Relaxed structures: P63mc ZnO(10-10) on I41/a SrAu2O4(100)

4 cells of ZnO(10-10) on 1 of SrAu2O4(100), with [1-210] along [010]; the film is strained by −1.9% and −4.5% in the plane and +3.8% along its normal. The learned potential PET-MAD placed the film on the substrate, for up to three pairs of terminations. DFT then relaxed up to 6 Å on each side of the interface, with the rest of the substrate held and the rest of the film rigid, and the same atoms of each slab alone.

The interface (24 Au, 112 O, 12 Sr and 64 Zn atoms), relaxed in r2SCAN+rVV10:
212
Lattice="6.1756 0 0 0 10.201 0 0 0 56" pbc="T T F"
O 0.914 8 7.347
Au 6.035 6.366 7.584
O 5.31 4.56 7.792
O 4.328 7.287 7.998
O 1.248 0.521 8.336
Sr 6.114 2.442 8.955
Sr 3.256 5.217 9.041
Au 1.55 8.918 8.994
Au 4.583 8.946 9.034
O 4.748 0.519 9.918
O 1.825 7.109 9.902
O 3.986 3.057 10.309
O 0.998 4.581 10.29
Au 3.018 1.291 10.513
Au 0.085 6.352 10.538
O 5.341 8.123 10.785
O 2.163 9.704 10.755
O 1.278 2.072 11.14
O 4.486 5.605 11.165
Sr 0 0.019 12.056
Au 1.546 3.822 12.064
Au 4.639 3.819 12.064
Sr 3.086 7.666 12.081
O 4.836 2.052 12.992
O 1.748 5.599 12.992
O 0.922 8.149 13.41
O 4.01 9.703 13.41
Au 3.088 1.275 13.614
Au 0 6.376 13.614
O 2.166 3.049 13.818
O 5.253 4.602 13.818
O 1.34 0.498 14.236
O 4.428 7.152 14.236
Sr 0 2.55 15.158
Sr 3.088 5.101 15.158
Au 1.544 8.926 15.158
Au 4.632 8.926 15.158
O 4.836 0.498 16.08
O 1.748 7.152 16.08
O 4.01 3.049 16.498
O 0.922 4.602 16.498
Au 3.088 1.275 16.702
Au 0 6.376 16.702
O 5.253 8.149 16.906
O 2.166 9.703 16.906
O 1.34 2.052 17.324
O 4.428 5.599 17.324
Sr 0 0 18.246
Au 1.544 3.825 18.246
Au 4.632 3.825 18.246
Sr 3.088 7.651 18.246
O 4.836 2.052 19.168
O 1.748 5.599 19.168
O 0.922 8.149 19.586
O 4.01 9.703 19.586
Au 3.088 1.275 19.79
Au 0 6.376 19.79
O 2.166 3.049 19.994
O 5.253 4.602 19.994
O 1.347 0.484 20.396
O 4.438 7.159 20.411
Sr 6.153 2.581 21.275
Au 1.562 8.919 21.343
Au 4.632 8.928 21.334
Sr 3.1 5.147 21.357
O 4.812 0.53 22.189
O 1.785 7.192 22.332
O 3.958 3.053 22.613
O 0.908 4.648 22.589
Au 3.062 1.28 22.822
Au 0.027 6.427 22.905
O 5.256 8.18 23.109
O 2.191 9.69 23.078
O 1.281 2.022 23.345
O 4.455 5.68 23.512
Sr 6.125 0.102 24.244
Au 1.49 3.79 24.282
Au 4.665 3.938 24.467
Sr 3.224 7.503 24.697
O 1.78 5.485 25.193
O 4.922 2.215 25.426
O 4.131 9.74 25.681
Au 3.144 1.286 25.822
O 2.003 2.945 26.044
O 1.404 0.421 26.238
Zn 0.372 2.283 26.979
O 4.796 6.739 27.039
Zn 4.888 4.854 27.103
Zn 1.877 5.042 27.072
O 1.843 7.112 27.265
Zn 1.727 9.197 27.447
Zn 4.859 9.799 27.472
O 5.197 1.437 27.929
O 0.308 4.181 27.975
O 3.361 4.27 28.236
Zn 0.14 7.091 28.234
Zn 3.454 7.25 28.36
Zn 3.767 2.43 28.529
O 0.108 9.03 28.483
O 3.317 9.215 28.503
Zn 0.266 4.515 29.961
O 0.242 6.505 30.099
O 3.339 1.61 30.214
Zn 3.353 4.754 30.186
O 3.359 6.682 30.199
Zn 0.236 9.913 30.184
O 0.3 1.602 30.279
Zn 3.318 9.846 30.297
Zn 1.808 2.204 31.225
Zn 4.934 2.155 31.219
O 4.913 4.121 31.166
O 1.791 4.157 31.171
Zn 1.739 7.216 31.157
Zn 4.953 7.237 31.181
O 1.749 9.175 31.234
O 4.894 9.193 31.24
O 1.798 1.559 33.053
O 4.886 1.559 33.053
Zn 1.798 4.693 33.063
Zn 4.886 4.693 33.063
O 1.798 6.66 33.053
O 4.886 6.66 33.053
Zn 1.798 9.794 33.063
Zn 4.886 9.794 33.063
Zn 0.254 2.143 34.099
Zn 3.342 2.143 34.099
O 0.254 4.11 34.11
O 3.342 4.11 34.11
Zn 0.254 7.244 34.099
Zn 3.342 7.244 34.099
O 0.254 9.21 34.11
O 3.342 9.21 34.11
O 0.255 1.559 35.959
O 3.342 1.559 35.959
Zn 0.254 4.693 35.969
Zn 3.342 4.693 35.969
O 0.255 6.66 35.959
O 3.342 6.66 35.959
Zn 0.254 9.794 35.969
Zn 3.342 9.794 35.969
Zn 1.798 2.143 37.005
Zn 4.886 2.143 37.005
O 1.798 4.11 37.016
O 4.886 4.11 37.016
Zn 1.798 7.244 37.005
Zn 4.886 7.244 37.005
O 1.798 9.21 37.016
O 4.886 9.21 37.016
O 1.798 1.559 38.864
O 4.886 1.559 38.864
Zn 1.798 4.693 38.874
Zn 4.886 4.693 38.874
O 1.798 6.66 38.864
O 4.886 6.66 38.864
Zn 1.798 9.794 38.874
Zn 4.886 9.794 38.874
Zn 0.254 2.143 39.911
Zn 3.342 2.143 39.911
O 0.254 4.11 39.921
O 3.342 4.11 39.921
Zn 0.254 7.244 39.911
Zn 3.342 7.244 39.911
O 0.254 9.21 39.921
O 3.342 9.21 39.921
O 0.255 1.559 41.77
O 3.342 1.559 41.77
Zn 0.254 4.693 41.78
Zn 3.342 4.693 41.78
O 0.255 6.66 41.77
O 3.342 6.66 41.77
Zn 0.254 9.794 41.78
Zn 3.342 9.794 41.78
Zn 1.798 2.143 42.816
Zn 4.886 2.143 42.816
O 1.798 4.11 42.827
O 4.886 4.11 42.827
Zn 1.798 7.244 42.816
Zn 4.886 7.244 42.816
O 1.798 9.21 42.827
O 4.886 9.21 42.827
O 1.797 1.544 44.659
O 4.885 1.544 44.659
Zn 1.799 4.678 44.702
Zn 4.887 4.678 44.702
O 1.797 6.644 44.659
O 4.885 6.644 44.659
Zn 1.799 9.778 44.702
Zn 4.887 9.778 44.702
Zn 0.253 2.163 45.658
Zn 3.341 2.163 45.658
Zn 0.253 7.263 45.658
Zn 3.341 7.263 45.658
O 0.255 4.111 45.752
O 3.343 4.111 45.752
O 0.255 9.212 45.752
O 3.343 9.212 45.752
O 0.252 1.547 47.536
O 3.34 1.547 47.536
O 0.252 6.647 47.536
O 3.34 6.647 47.536
Zn 0.254 4.704 47.684
Zn 3.342 4.704 47.684
Zn 0.254 9.805 47.684
Zn 3.342 9.805 47.684
Zn 1.796 2.353 48.297
Zn 4.884 2.353 48.297
Zn 1.796 7.454 48.297
Zn 4.884 7.454 48.297
O 1.797 4.148 48.649
O 4.885 4.148 48.649
O 1.797 9.248 48.649
O 4.885 9.248 48.649

The strained slab of P63mc ZnO(10-10) alone (64 O and 64 Zn atoms), relaxed in r2SCAN+rVV10:
128
Lattice="6.1756 0 0 0 10.201 0 0 0 34.56" pbc="T T F"
O 1.82 1.621 6.569
O 4.908 1.621 6.569
O 1.82 6.721 6.569
O 4.908 6.722 6.569
Zn 1.819 4.925 6.912
Zn 4.907 4.925 6.912
Zn 1.819 10.025 6.912
Zn 4.907 10.025 6.912
Zn 0.276 2.175 7.543
Zn 3.364 2.175 7.543
Zn 0.276 7.275 7.543
Zn 3.364 7.275 7.543
O 0.275 4.119 7.679
O 3.363 4.119 7.679
O 0.275 9.218 7.68
O 3.363 9.218 7.68
O 0.276 1.581 9.471
O 3.365 1.581 9.471
O 0.276 6.681 9.471
O 3.365 6.681 9.471
Zn 0.276 4.735 9.562
Zn 3.364 4.735 9.562
Zn 0.276 9.835 9.562
Zn 3.364 9.835 9.562
Zn 1.821 2.15 10.518
Zn 4.908 2.15 10.518
Zn 1.821 7.25 10.518
Zn 4.909 7.25 10.518
O 1.82 4.114 10.557
O 4.908 4.114 10.557
O 1.82 9.214 10.557
O 4.908 9.214 10.557
O 1.821 1.582 12.392
O 4.909 1.582 12.392
Zn 1.821 4.716 12.402
Zn 4.909 4.716 12.402
O 1.821 6.683 12.392
O 4.909 6.683 12.392
Zn 1.821 9.816 12.402
Zn 4.909 9.816 12.402
Zn 0.277 2.166 13.439
Zn 3.365 2.166 13.439
O 0.277 4.133 13.449
O 3.365 4.133 13.449
Zn 0.277 7.267 13.439
Zn 3.365 7.267 13.439
O 0.277 9.233 13.449
O 3.365 9.233 13.449
O 0.277 1.582 15.298
O 3.365 1.582 15.298
Zn 0.277 4.716 15.308
Zn 3.365 4.716 15.308
O 0.277 6.683 15.298
O 3.365 6.683 15.298
Zn 0.277 9.816 15.308
Zn 3.365 9.816 15.308
Zn 1.821 2.166 16.344
Zn 4.909 2.166 16.344
Zn 1.821 7.267 16.344
Zn 4.909 7.267 16.344
O 1.821 4.133 16.355
O 4.909 4.133 16.355
O 1.821 9.233 16.355
O 4.909 9.233 16.355
O 1.821 1.582 18.203
O 4.909 1.582 18.203
Zn 1.821 4.716 18.213
Zn 4.909 4.716 18.213
O 1.821 6.683 18.203
O 4.909 6.683 18.203
Zn 1.821 9.816 18.213
Zn 4.909 9.816 18.213
Zn 0.277 2.166 19.25
Zn 3.365 2.166 19.25
Zn 0.277 7.267 19.25
Zn 3.365 7.267 19.25
O 0.277 4.133 19.26
O 3.365 4.133 19.26
O 0.277 9.233 19.26
O 3.365 9.233 19.26
O 0.277 1.582 21.109
O 3.365 1.582 21.109
Zn 0.277 4.716 21.119
Zn 3.365 4.716 21.119
O 0.277 6.683 21.109
O 3.365 6.683 21.109
Zn 0.277 9.816 21.119
Zn 3.365 9.816 21.119
Zn 1.821 2.166 22.155
Zn 4.909 2.166 22.155
O 1.821 4.133 22.166
O 4.909 4.133 22.166
Zn 1.821 7.267 22.155
Zn 4.909 7.267 22.155
O 1.821 9.233 22.166
O 4.909 9.233 22.166
O 1.82 1.567 23.998
O 4.908 1.567 23.998
Zn 1.822 4.7 24.041
Zn 4.91 4.7 24.041
O 1.82 6.667 23.998
O 4.908 6.667 23.998
Zn 1.822 9.801 24.041
Zn 4.91 9.801 24.041
Zn 0.276 2.186 24.998
Zn 3.364 2.186 24.998
Zn 0.276 7.286 24.998
Zn 3.364 7.286 24.998
O 0.278 4.134 25.091
O 3.366 4.134 25.091
O 0.278 9.234 25.091
O 3.366 9.234 25.091
O 0.275 1.57 26.876
O 3.363 1.57 26.876
O 0.275 6.67 26.876
O 3.363 6.67 26.876
Zn 0.277 4.727 27.023
Zn 3.364 4.727 27.023
Zn 0.277 9.828 27.023
Zn 3.364 9.828 27.023
Zn 1.819 2.376 27.637
Zn 4.907 2.376 27.637
Zn 1.819 7.476 27.637
Zn 4.907 7.476 27.637
O 1.82 4.17 27.988
O 4.908 4.17 27.988
O 1.82 9.271 27.988
O 4.908 9.271 27.988
